Relaxed structures from a DFT study of the bcc Mo(110) / 7.2 N atoms per nm² / hcp Ru(0001) junction

They can include metastable forms and reference structures, such as a clean host or a free molecule. Learned potentials proposed many of the starting structures, and made any amorphous part.

The stack (Mo71N7Ru75), relaxed in r2SCAN under constraints:
153
Lattice="8.1495 0 0 1.434 11.8578 0 0 0 34" pbc="T T F"
Mo 1.506 0.423 6.5
Mo 4.519 1.27 6.5
Mo 7.532 2.117 6.5
Mo 2.396 2.964 6.5
Mo 5.409 3.811 6.5
Mo 8.422 4.658 6.5
Mo 3.285 5.505 6.5
Mo 6.298 6.352 6.5
Mo 1.162 7.199 6.5
Mo 4.175 8.046 6.5
Mo 7.188 8.893 6.5
Mo 2.051 9.74 6.5
Mo 5.064 10.587 6.5
Mo 8.077 11.434 6.5
Mo 0 0 8.745
Mo 3.013 0.847 8.745
Mo 6.026 1.694 8.745
Mo 0.889 2.541 8.745
Mo 3.902 3.388 8.745
Mo 6.915 4.235 8.745
Mo 1.779 5.082 8.745
Mo 4.792 5.929 8.745
Mo 7.805 6.776 8.745
Mo 2.668 7.623 8.745
Mo 5.681 8.47 8.745
Mo 8.694 9.317 8.745
Mo 3.558 10.164 8.745
Mo 6.571 11.011 8.745
Mo 8.069 11.465 10.933
Mo 1.512 0.387 10.961
Mo 4.52 1.265 11.017
Mo 7.547 2.129 10.964
Mo 2.399 2.953 11.003
Mo 5.414 3.809 11.015
Mo 8.426 4.65 11.012
Mo 3.289 5.491 10.994
Mo 6.309 6.341 11.03
Mo 1.156 7.164 10.98
Mo 4.164 8.047 10.996
Mo 7.173 8.872 10.987
Mo 2.048 9.717 10.974
Mo 5.069 10.58 11.003
Mo 8.621 9.355 13.037
Mo 8.113 0.007 13.205
Mo 6.089 1.63 13.203
Mo 0.934 2.391 13.186
Mo 4.81 5.975 13.174
Mo 3.61 10.154 13.188
Mo 3.054 0.878 13.317
Mo 3.924 3.38 13.297
Mo 1.795 5.006 13.265
Mo 2.645 7.53 13.258
Mo 6.614 10.915 13.265
Mo 6.964 4.203 13.371
Mo 7.857 6.782 13.365
Mo 5.713 8.394 13.371
N 5.159 4.498 14.513
N 4.605 1.678 14.606
N 0.593 3.878 14.561
N 9.118 8.222 14.596
N 3.789 8.605 14.598
N 4.934 11.078 14.606
N 2.264 10.862 14.713
Mo 3.483 5.399 15.702
Mo 6.231 0.665 15.818
Mo 2.131 3.027 15.807
Mo 0.791 0.694 15.902
Mo 6.272 5.47 15.915
Mo 8.981 10.102 15.906
Mo 6.336 10.17 15.938
Mo 7.541 2.99 15.959
Mo 0.793 5.404 15.962
Mo 5.002 7.74 16
Mo 7.639 7.772 15.974
Mo 3.623 10.151 16.036
Mo 3.482 0.717 16.093
Mo 4.836 3.109 16.074
Mo 2.3 7.72 16.065
Ru 7.582 1.427 18.108
Ru 2.131 1.483 18.128
Ru 0.814 3.822 18.089
Ru 3.5 3.847 18.105
Ru 6.269 3.846 18.146
Ru 2.2 6.162 18.12
Ru 4.894 6.181 18.124
Ru 6.288 8.582 18.149
Ru 9.006 8.577 18.127
Ru 2.213 10.952 18.112
Ru 7.654 10.958 18.087
Ru 4.901 1.448 18.165
Ru 7.623 6.215 18.151
Ru 3.587 8.574 18.179
Ru 4.961 10.947 18.171
Ru 0.801 0.663 20.285
Ru 3.511 0.672 20.287
Ru 6.242 0.658 20.294
Ru 2.174 3.038 20.278
Ru 4.881 3.039 20.267
Ru 7.606 3.028 20.276
Ru 0.827 5.401 20.274
Ru 3.548 5.402 20.289
Ru 6.26 5.414 20.281
Ru 2.201 7.768 20.284
Ru 4.929 7.765 20.283
Ru 7.644 7.779 20.283
Ru 3.573 10.154 20.283
Ru 6.31 10.154 20.298
Ru 9.01 10.153 20.276
Ru 2.159 1.458 22.403
Ru 4.881 1.458 22.402
Ru 7.591 1.458 22.399
Ru 0.816 3.827 22.393
Ru 3.532 3.826 22.401
Ru 6.251 3.828 22.391
Ru 2.191 6.195 22.397
Ru 4.907 6.195 22.41
Ru 7.627 6.195 22.401
Ru 3.567 8.57 22.396
Ru 6.283 8.571 22.399
Ru 9.003 8.572 22.401
Ru 2.222 10.943 22.401
Ru 4.94 10.942 22.4
Ru 7.658 10.946 22.4
Ru 0.802 0.663 24.511
Ru 3.518 0.663 24.511
Ru 6.235 0.663 24.511
Ru 2.175 3.035 24.511
Ru 4.892 3.035 24.511
Ru 7.608 3.035 24.511
Ru 0.832 5.406 24.511
Ru 3.548 5.406 24.511
Ru 6.265 5.406 24.511
Ru 2.205 7.778 24.511
Ru 4.922 7.778 24.511
Ru 7.638 7.778 24.511
Ru 3.579 10.149 24.511
Ru 6.295 10.149 24.511
Ru 9.012 10.149 24.511
Ru 2.163 1.456 26.632
Ru 4.879 1.456 26.632
Ru 7.596 1.456 26.632
Ru 0.819 3.828 26.632
Ru 3.536 3.828 26.632
Ru 6.252 3.828 26.632
Ru 2.193 6.2 26.632
Ru 4.909 6.2 26.632
Ru 7.626 6.2 26.632
Ru 3.566 8.571 26.632
Ru 6.283 8.571 26.632
Ru 8.999 8.571 26.632
Ru 2.223 10.943 26.632
Ru 4.94 10.943 26.632
Ru 7.656 10.943 26.632

The stack (Mo71N7Ru75), relaxed in r2SCAN under constraints:
153
Lattice="8.1495 0 0 1.434 11.8578 0 0 0 34" pbc="T T F"
Mo 1.506 0.423 6.5
Mo 4.519 1.27 6.5
Mo 7.532 2.117 6.5
Mo 2.396 2.964 6.5
Mo 5.409 3.811 6.5
Mo 8.422 4.658 6.5
Mo 3.285 5.505 6.5
Mo 6.298 6.352 6.5
Mo 1.162 7.199 6.5
Mo 4.175 8.046 6.5
Mo 7.188 8.893 6.5
Mo 2.051 9.74 6.5
Mo 5.064 10.587 6.5
Mo 8.077 11.434 6.5
Mo 0 0 8.745
Mo 3.013 0.847 8.745
Mo 6.026 1.694 8.745
Mo 0.889 2.541 8.745
Mo 3.902 3.388 8.745
Mo 6.915 4.235 8.745
Mo 1.779 5.082 8.745
Mo 4.792 5.929 8.745
Mo 7.805 6.776 8.745
Mo 2.668 7.623 8.745
Mo 5.681 8.47 8.745
Mo 8.694 9.317 8.745
Mo 3.558 10.164 8.745
Mo 6.571 11.011 8.745
Mo 1.513 0.399 10.97
Mo 4.526 1.262 10.983
Mo 7.532 2.115 10.999
Mo 2.365 2.946 10.963
Mo 5.365 3.826 10.953
Mo 8.425 4.66 10.986
Mo 3.272 5.52 10.991
Mo 6.292 6.352 11.004
Mo 1.197 7.199 10.962
Mo 4.198 8.04 10.998
Mo 7.197 8.897 11.006
Mo 2.069 9.722 10.996
Mo 5.08 10.574 11.014
Mo 8.086 11.433 11.023
Mo 3.007 0.859 13.135
Mo 6.849 4.152 13.137
Mo 5.994 1.724 13.224
Mo 3.869 3.444 13.203
Mo 7.866 6.893 13.197
Mo 3.603 10.102 13.234
Mo 1.436 11.83 13.239
Mo 0.89 2.454 13.289
Mo 1.768 4.97 13.263
Mo 4.752 5.987 13.341
Mo 2.667 7.597 13.323
Mo 5.674 8.477 13.286
Mo 8.718 9.302 13.298
Mo 6.694 10.915 13.318
N 6.591 0.278 14.526
N 1.321 6.564 14.548
N 4.104 1.901 14.594
N 8.304 4.116 14.555
N 5.277 4.351 14.606
N 6.408 6.768 14.578
N 4.132 11.39 14.698
Mo 4.019 8.206 15.805
Mo 2.601 1.127 15.947
Mo 8.068 1.109 15.905
Mo 6.754 3.456 15.902
Mo 2.709 5.849 15.926
Mo 8.073 5.837 15.917
Mo 1.337 8.182 15.9
Mo 6.782 8.286 15.894
Mo 5.443 10.513 15.931
Mo 2.659 10.551 15.879
Mo 8.185 10.581 15.863
Mo 5.388 1.099 16.023
Mo 1.346 3.468 16.037
Mo 4.012 3.48 16.026
Mo 5.351 5.866 16.091
Ru 6.723 1.899 18.104
Ru 5.395 4.241 18.144
Ru 8.094 4.257 18.096
Ru 1.317 6.626 18.079
Ru 4.012 6.663 18.132
Ru 6.771 6.658 18.126
Ru 2.703 9 18.059
Ru 5.394 8.989 18.103
Ru 8.126 9.011 18.117
Ru 4.064 11.376 18.094
Ru 6.78 11.355 18.11
Ru 9.503 11.388 18.097
Ru 1.27 1.88 18.153
Ru 3.991 1.889 18.155
Ru 2.666 4.286 18.16
Ru 2.7 10.577 20.247
Ru 2.64 1.09 20.266
Ru 5.363 1.093 20.273
Ru 8.073 1.094 20.283
Ru 1.297 3.468 20.285
Ru 4.021 3.471 20.279
Ru 6.741 3.466 20.285
Ru 5.389 5.843 20.272
Ru 8.111 5.837 20.27
Ru 2.674 5.852 20.288
Ru 1.336 8.212 20.253
Ru 4.047 8.221 20.28
Ru 6.764 8.219 20.257
Ru 5.421 10.578 20.257
Ru 8.145 10.582 20.251
Ru 1.288 1.888 22.392
Ru 4.004 1.886 22.387
Ru 6.723 1.89 22.39
Ru 2.661 4.265 22.392
Ru 5.38 4.263 22.391
Ru 8.094 4.266 22.388
Ru 1.315 6.639 22.38
Ru 4.035 6.639 22.391
Ru 6.753 6.639 22.38
Ru 2.69 9.009 22.379
Ru 5.408 9.005 22.387
Ru 8.125 9.005 22.382
Ru 4.065 11.374 22.377
Ru 6.783 11.373 22.379
Ru 9.501 11.373 22.387
Ru 2.644 1.099 24.497
Ru 5.361 1.099 24.497
Ru 8.077 1.099 24.497
Ru 1.301 3.47 24.497
Ru 4.018 3.47 24.497
Ru 6.734 3.47 24.497
Ru 2.675 5.842 24.497
Ru 5.391 5.842 24.497
Ru 8.108 5.842 24.497
Ru 1.332 8.213 24.497
Ru 4.048 8.213 24.497
Ru 6.765 8.213 24.497
Ru 2.705 10.585 24.497
Ru 5.421 10.585 24.497
Ru 8.138 10.585 24.497
Ru 1.289 1.892 26.618
Ru 4.005 1.892 26.618
Ru 6.722 1.892 26.618
Ru 2.662 4.264 26.618
Ru 5.379 4.264 26.618
Ru 8.095 4.264 26.618
Ru 1.319 6.635 26.618
Ru 4.036 6.635 26.618
Ru 6.752 6.635 26.618
Ru 2.692 9.007 26.618
Ru 5.409 9.007 26.618
Ru 8.125 9.007 26.618
Ru 4.066 11.378 26.618
Ru 6.782 11.378 26.618
Ru 9.499 11.378 26.618

The stack (Mo69N7Ru75), relaxed in r2SCAN under constraints:
151
Lattice="8.1495 0 0 1.434 11.8578 0 0 0 34" pbc="T T F"
Mo 1.506 0.423 6.5
Mo 4.519 1.27 6.5
Mo 7.532 2.117 6.5
Mo 2.396 2.964 6.5
Mo 5.409 3.811 6.5
Mo 8.422 4.658 6.5
Mo 3.285 5.505 6.5
Mo 6.298 6.352 6.5
Mo 1.162 7.199 6.5
Mo 4.175 8.046 6.5
Mo 7.188 8.893 6.5
Mo 2.051 9.74 6.5
Mo 5.064 10.587 6.5
Mo 8.077 11.434 6.5
Mo 0 0 8.745
Mo 3.013 0.847 8.745
Mo 6.026 1.694 8.745
Mo 0.889 2.541 8.745
Mo 3.902 3.388 8.745
Mo 6.915 4.235 8.745
Mo 1.779 5.082 8.745
Mo 4.792 5.929 8.745
Mo 7.805 6.776 8.745
Mo 2.668 7.623 8.745
Mo 5.681 8.47 8.745
Mo 8.694 9.317 8.745
Mo 3.558 10.164 8.745
Mo 6.571 11.011 8.745
Mo 1.479 0.438 11.001
Mo 4.517 1.281 10.992
Mo 7.521 2.123 11.037
Mo 2.395 2.958 10.971
Mo 5.425 3.797 10.978
Mo 8.443 4.627 10.963
Mo 3.295 5.541 10.976
Mo 6.313 6.353 10.984
Mo 1.188 7.179 10.969
Mo 4.167 8.072 11.024
Mo 7.17 8.914 10.978
Mo 2.046 9.746 11.038
Mo 5.043 10.61 11.002
Mo 8.07 11.454 10.985
Mo 4.832 5.89 13.145
Mo 7.83 6.723 13.076
Mo 8.704 9.201 13.127
Mo 2.931 0.966 13.242
Mo 3.879 3.49 13.183
Mo 1.859 5.054 13.178
Mo 6.562 11.062 13.208
Mo 8.07 0.024 13.327
Mo 0.877 2.553 13.272
Mo 6.949 4.256 13.332
Mo 5.601 8.459 13.253
Mo 3.542 10.313 13.327
Mo 5.914 1.737 13.357
Mo 2.698 7.685 13.459
N 8.209 10.618 14.485
N 7.214 7.988 14.599
N 5.287 10.118 14.57
N 4.202 2.016 14.687
N 1.979 6.304 14.821
N 4.52 7.263 14.771
N 6.989 4.402 15.365
Mo 3.908 0.137 15.641
Mo 6.326 6.329 15.636
Mo 1.32 0.322 15.695
Mo 7.792 2.48 15.703
Mo 2.489 2.777 15.652
Mo 5.24 3.485 15.727
Mo 0.775 4.89 15.707
Mo 1.643 9.862 15.656
Mo 6.589 0.257 15.839
Mo 3.627 5.612 15.809
Mo 8.798 7.5 15.773
Mo 4.122 9.012 15.867
Mo 6.861 9.645 15.893
Ru 8.004 1.031 17.949
Ru 2.569 1.061 17.889
Ru 5.24 1.065 17.906
Ru 1.174 3.392 17.891
Ru 3.888 3.429 17.933
Ru 6.675 8.062 17.9
Ru 5.34 10.5 17.913
Ru 6.605 3.402 18.021
Ru 2.494 5.791 18.02
Ru 5.316 5.784 17.999
Ru 7.956 5.796 17.997
Ru 1.278 8.199 18.048
Ru 2.65 10.512 17.964
Ru 8.11 10.517 17.951
Ru 3.922 8.034 18.05
Ru 3.91 0.229 20.048
Ru 1.209 0.236 20.087
Ru 6.609 0.238 20.068
Ru 2.552 2.6 20.088
Ru 5.263 2.601 20.067
Ru 8.002 2.586 20.099
Ru 1.193 4.944 20.107
Ru 3.9 4.965 20.096
Ru 6.642 4.966 20.097
Ru 2.578 7.333 20.142
Ru 5.316 7.344 20.112
Ru 8.026 7.361 20.101
Ru 3.987 9.708 20.095
Ru 6.691 9.716 20.06
Ru 1.272 9.751 20.12
Ru 2.557 1.023 22.203
Ru 5.262 1.021 22.208
Ru 7.984 1.014 22.205
Ru 1.204 3.388 22.207
Ru 3.921 3.387 22.203
Ru 6.636 3.388 22.216
Ru 2.568 5.751 22.222
Ru 5.289 5.759 22.2
Ru 8.009 5.768 22.206
Ru 1.234 8.148 22.224
Ru 3.963 8.137 22.223
Ru 6.675 8.145 22.205
Ru 2.624 10.518 22.212
Ru 5.334 10.516 22.205
Ru 8.045 10.515 22.207
Ru 1.192 0.23 24.325
Ru 3.908 0.23 24.325
Ru 6.625 0.23 24.325
Ru 2.565 2.602 24.325
Ru 5.281 2.602 24.325
Ru 7.998 2.602 24.325
Ru 1.222 4.973 24.325
Ru 3.938 4.973 24.325
Ru 6.655 4.973 24.325
Ru 2.595 7.345 24.325
Ru 5.312 7.345 24.325
Ru 8.028 7.345 24.325
Ru 1.252 9.717 24.325
Ru 3.969 9.717 24.325
Ru 6.685 9.717 24.325
Ru 2.552 1.024 26.447
Ru 5.269 1.024 26.447
Ru 7.985 1.024 26.447
Ru 1.209 3.395 26.447
Ru 3.926 3.395 26.447
Ru 6.642 3.395 26.447
Ru 2.583 5.767 26.447
Ru 5.299 5.767 26.447
Ru 8.016 5.767 26.447
Ru 1.24 8.138 26.447
Ru 3.956 8.138 26.447
Ru 6.673 8.138 26.447
Ru 2.613 10.51 26.447
Ru 5.33 10.51 26.447
Ru 8.046 10.51 26.447

The stack (Mo68N7Ru75), relaxed in r2SCAN under constraints:
150
Lattice="8.1495 0 0 1.434 11.8578 0 0 0 34" pbc="T T F"
Mo 1.506 0.423 6.5
Mo 4.519 1.27 6.5
Mo 7.532 2.117 6.5
Mo 2.396 2.964 6.5
Mo 5.409 3.811 6.5
Mo 8.422 4.658 6.5
Mo 3.285 5.505 6.5
Mo 6.298 6.352 6.5
Mo 1.162 7.199 6.5
Mo 4.175 8.046 6.5
Mo 7.188 8.893 6.5
Mo 2.051 9.74 6.5
Mo 5.064 10.587 6.5
Mo 8.077 11.434 6.5
Mo 0 0 8.745
Mo 3.013 0.847 8.745
Mo 6.026 1.694 8.745
Mo 0.889 2.541 8.745
Mo 3.902 3.388 8.745
Mo 6.915 4.235 8.745
Mo 1.779 5.082 8.745
Mo 4.792 5.929 8.745
Mo 7.805 6.776 8.745
Mo 2.668 7.623 8.745
Mo 5.681 8.47 8.745
Mo 8.694 9.317 8.745
Mo 3.558 10.164 8.745
Mo 6.571 11.011 8.745
Mo 1.51 0.427 11.026
Mo 4.528 1.263 10.978
Mo 7.55 2.081 10.974
Mo 2.391 2.966 11.004
Mo 5.387 3.832 10.972
Mo 8.412 4.654 10.958
Mo 3.281 5.51 11.018
Mo 6.267 6.358 11.011
Mo 1.143 7.2 10.973
Mo 4.198 8.03 11.003
Mo 7.18 8.904 10.998
Mo 2.055 9.777 10.965
Mo 5.082 10.589 10.995
Mo 8.101 11.435 11.013
Mo 6.881 4.167 13.104
Mo 2.616 7.711 13.133
Mo 3.008 0.791 13.235
Mo 6.05 1.723 13.162
Mo 0.881 2.613 13.237
Mo 3.893 3.334 13.228
Mo 1.749 5.157 13.229
Mo 7.713 6.699 13.193
Mo 8.733 9.281 13.188
Mo 3.62 10.094 13.175
Mo 5.687 8.547 13.316
Mo 6.629 11.084 13.282
Mo 4.659 5.943 13.513
Mo 1.461 11.829 13.51
N 6.423 5.514 14.622
N 7.597 8.248 14.621
N 6.518 0.263 14.736
N 2.873 6.355 14.724
N 3.26 11.493 14.725
N 3.729 2.767 15.207
N 1.099 3.154 15.243
Mo 7.525 2.018 15.623
Mo 1.09 7.325 15.561
Mo 3.849 7.955 15.6
Mo 7.737 10.042 15.626
Mo 4.978 10.541 15.617
Mo 4.926 1.163 15.696
Mo 2.101 1.469 15.692
Mo 5.358 4.009 15.666
Mo 2.675 4.503 15.685
Mo 8.019 4.733 15.672
Mo 2.226 10.033 15.739
Mo 6.348 7.186 15.839
Ru 3.786 5.621 17.809
Ru 6.472 5.561 17.844
Ru 1.064 5.654 17.763
Ru 2.382 8.024 17.838
Ru 7.841 8.053 17.824
Ru 0.913 0.912 17.879
Ru 3.628 0.899 17.918
Ru 6.435 0.927 17.907
Ru 7.755 3.224 17.946
Ru 5.07 8.054 17.9
Ru 6.43 10.432 17.866
Ru 9.159 10.398 17.932
Ru 2.354 3.204 17.995
Ru 5.05 3.167 17.979
Ru 3.748 10.382 17.96
Ru 2.299 0.074 20.047
Ru 5.035 0.079 20.049
Ru 6.409 2.444 20.046
Ru 0.969 2.451 20.032
Ru 5.073 4.834 19.99
Ru 2.375 4.864 19.977
Ru 7.816 4.858 20.008
Ru 1.016 7.201 19.996
Ru 3.732 7.191 19.981
Ru 6.463 7.192 19.988
Ru 2.368 9.557 20.041
Ru 5.109 9.581 20.027
Ru 7.804 9.568 20.025
Ru 7.745 0.076 20.056
Ru 3.685 2.444 20.061
Ru 0.964 0.882 22.138
Ru 3.681 0.87 22.139
Ru 6.401 0.88 22.146
Ru 2.34 3.262 22.146
Ru 5.061 3.259 22.15
Ru 7.779 3.263 22.136
Ru 1.011 5.628 22.128
Ru 3.724 5.626 22.135
Ru 6.438 5.623 22.124
Ru 2.374 7.985 22.128
Ru 5.092 7.986 22.125
Ru 7.808 7.991 22.13
Ru 3.743 10.357 22.138
Ru 6.461 10.363 22.139
Ru 9.174 10.361 22.143
Ru 2.326 0.089 24.254
Ru 5.042 0.089 24.254
Ru 7.759 0.089 24.254
Ru 0.983 2.46 24.254
Ru 3.699 2.46 24.254
Ru 6.416 2.46 24.254
Ru 2.356 4.832 24.254
Ru 5.073 4.832 24.254
Ru 7.789 4.832 24.254
Ru 1.013 7.203 24.254
Ru 3.73 7.203 24.254
Ru 6.446 7.203 24.254
Ru 2.387 9.575 24.254
Ru 5.103 9.575 24.254
Ru 7.82 9.575 24.254
Ru 0.97 0.882 26.375
Ru 3.687 0.882 26.375
Ru 6.403 0.882 26.375
Ru 2.344 3.254 26.375
Ru 5.06 3.254 26.375
Ru 7.777 3.254 26.375
Ru 1.001 5.625 26.375
Ru 3.717 5.625 26.375
Ru 6.434 5.625 26.375
Ru 2.374 7.997 26.375
Ru 5.091 7.997 26.375
Ru 7.807 7.997 26.375
Ru 3.748 10.369 26.375
Ru 6.464 10.369 26.375
Ru 9.181 10.369 26.375

The stack (Mo69N7Ru75), relaxed in r2SCAN under constraints:
151
Lattice="8.1495 0 0 1.434 11.8578 0 0 0 34" pbc="T T F"
Mo 1.506 0.423 6.5
Mo 4.519 1.27 6.5
Mo 7.532 2.117 6.5
Mo 2.396 2.964 6.5
Mo 5.409 3.811 6.5
Mo 8.422 4.658 6.5
Mo 3.285 5.505 6.5
Mo 6.298 6.352 6.5
Mo 1.162 7.199 6.5
Mo 4.175 8.046 6.5
Mo 7.188 8.893 6.5
Mo 2.051 9.74 6.5
Mo 5.064 10.587 6.5
Mo 8.077 11.434 6.5
Mo 0 0 8.745
Mo 3.013 0.847 8.745
Mo 6.026 1.694 8.745
Mo 0.889 2.541 8.745
Mo 3.902 3.388 8.745
Mo 6.915 4.235 8.745
Mo 1.779 5.082 8.745
Mo 4.792 5.929 8.745
Mo 7.805 6.776 8.745
Mo 2.668 7.623 8.745
Mo 5.681 8.47 8.745
Mo 8.694 9.317 8.745
Mo 3.558 10.164 8.745
Mo 6.571 11.011 8.745
Mo 1.517 0.441 11.023
Mo 4.526 1.268 10.999
Mo 7.547 2.091 11.006
Mo 2.385 2.976 10.997
Mo 5.394 3.821 10.973
Mo 8.405 4.674 10.982
Mo 3.278 5.519 10.997
Mo 6.279 6.354 11.015
Mo 1.142 7.217 10.98
Mo 4.183 8.023 10.988
Mo 7.188 8.872 10.985
Mo 2.047 9.774 10.969
Mo 5.077 10.577 10.968
Mo 8.101 11.453 11.003
Mo 6.905 4.121 13.103
Mo 3.61 10.086 13.14
Mo 6.646 10.91 13.148
Mo 3.05 0.821 13.213
Mo 3.892 3.421 13.196
Mo 1.696 5.213 13.221
Mo 2.585 7.722 13.166
Mo 5.992 1.695 13.314
Mo 0.907 2.638 13.296
Mo 7.717 6.828 13.306
Mo 5.656 8.504 13.268
Mo 8.74 9.352 13.262
Mo 0.065 0.068 13.394
Mo 4.644 5.944 13.45
N 6.454 5.537 14.472
N 2.681 2.441 14.553
N 3.257 11.429 14.644
N 4.728 0.323 14.658
N 2.93 6.308 14.712
Mo 7.269 2.213 15.641
Mo 2.682 4.386 15.587
Mo 8.093 4.738 15.571
Mo 3.858 7.95 15.633
Mo 7.548 9.144 15.58
Mo 5.044 10.656 15.606
Mo 7.959 11.673 15.593
Mo 5.351 4.273 15.712
Mo 1.178 7.105 15.651
Mo 2.186 9.952 15.673
Mo 1.522 1.184 15.824
Mo 4.243 1.911 15.844
Mo 6.349 6.924 15.902
N 5.614 8.848 16.309
N 0.99 3.162 16.368
Ru 3.834 5.438 17.842
Ru 2.45 3.002 17.86
Ru 1.133 5.473 17.908
Ru 2.421 7.818 17.903
Ru 7.906 7.765 17.928
Ru 6.448 10.201 17.899
Ru 9.105 10.168 17.891
Ru 0.915 0.561 18.01
Ru 3.678 0.572 17.98
Ru 6.376 0.689 17.976
Ru 5.214 3.042 17.969
Ru 7.891 3.135 18.006
Ru 6.52 5.38 17.957
Ru 5.121 7.799 18.034
Ru 3.748 10.205 17.984
Ru 2.437 4.61 20.015
Ru 1.034 2.227 20.085
Ru 3.746 2.241 20.058
Ru 6.473 2.254 20.108
Ru 5.104 4.619 20.056
Ru 7.864 4.64 20.09
Ru 1.063 6.985 20.068
Ru 3.749 6.969 20.065
Ru 6.495 6.974 20.091
Ru 2.38 9.347 20.068
Ru 7.833 9.335 20.089
Ru 5.121 9.374 20.091
Ru 3.75 11.725 20.089
Ru 6.493 11.714 20.066
Ru 9.169 11.708 20.109
Ru 0.993 0.652 22.205
Ru 3.712 0.663 22.195
Ru 6.424 0.665 22.214
Ru 2.39 3.036 22.186
Ru 5.098 3.032 22.192
Ru 7.822 3.042 22.198
Ru 1.053 5.409 22.188
Ru 3.754 5.398 22.197
Ru 6.471 5.396 22.191
Ru 2.403 7.773 22.192
Ru 5.119 7.77 22.196
Ru 7.842 7.771 22.197
Ru 3.765 10.144 22.189
Ru 6.487 10.144 22.193
Ru 9.198 10.135 22.192
Ru 1.014 2.237 24.309
Ru 3.731 2.237 24.309
Ru 6.447 2.237 24.309
Ru 2.388 4.609 24.309
Ru 5.104 4.609 24.309
Ru 7.821 4.609 24.309
Ru 1.045 6.981 24.309
Ru 3.761 6.981 24.309
Ru 6.478 6.981 24.309
Ru 2.418 9.352 24.309
Ru 5.135 9.352 24.309
Ru 7.851 9.352 24.309
Ru 3.792 11.724 24.309
Ru 6.508 11.724 24.309
Ru 9.225 11.724 24.309
Ru 1.002 0.659 26.431
Ru 3.718 0.659 26.431
Ru 6.435 0.659 26.431
Ru 2.375 3.031 26.431
Ru 5.092 3.031 26.431
Ru 7.808 3.031 26.431
Ru 1.032 5.402 26.431
Ru 3.749 5.402 26.431
Ru 6.465 5.402 26.431
Ru 2.406 7.774 26.431
Ru 5.122 7.774 26.431
Ru 7.839 7.774 26.431
Ru 3.779 10.146 26.431
Ru 6.496 10.146 26.431
Ru 9.212 10.146 26.431
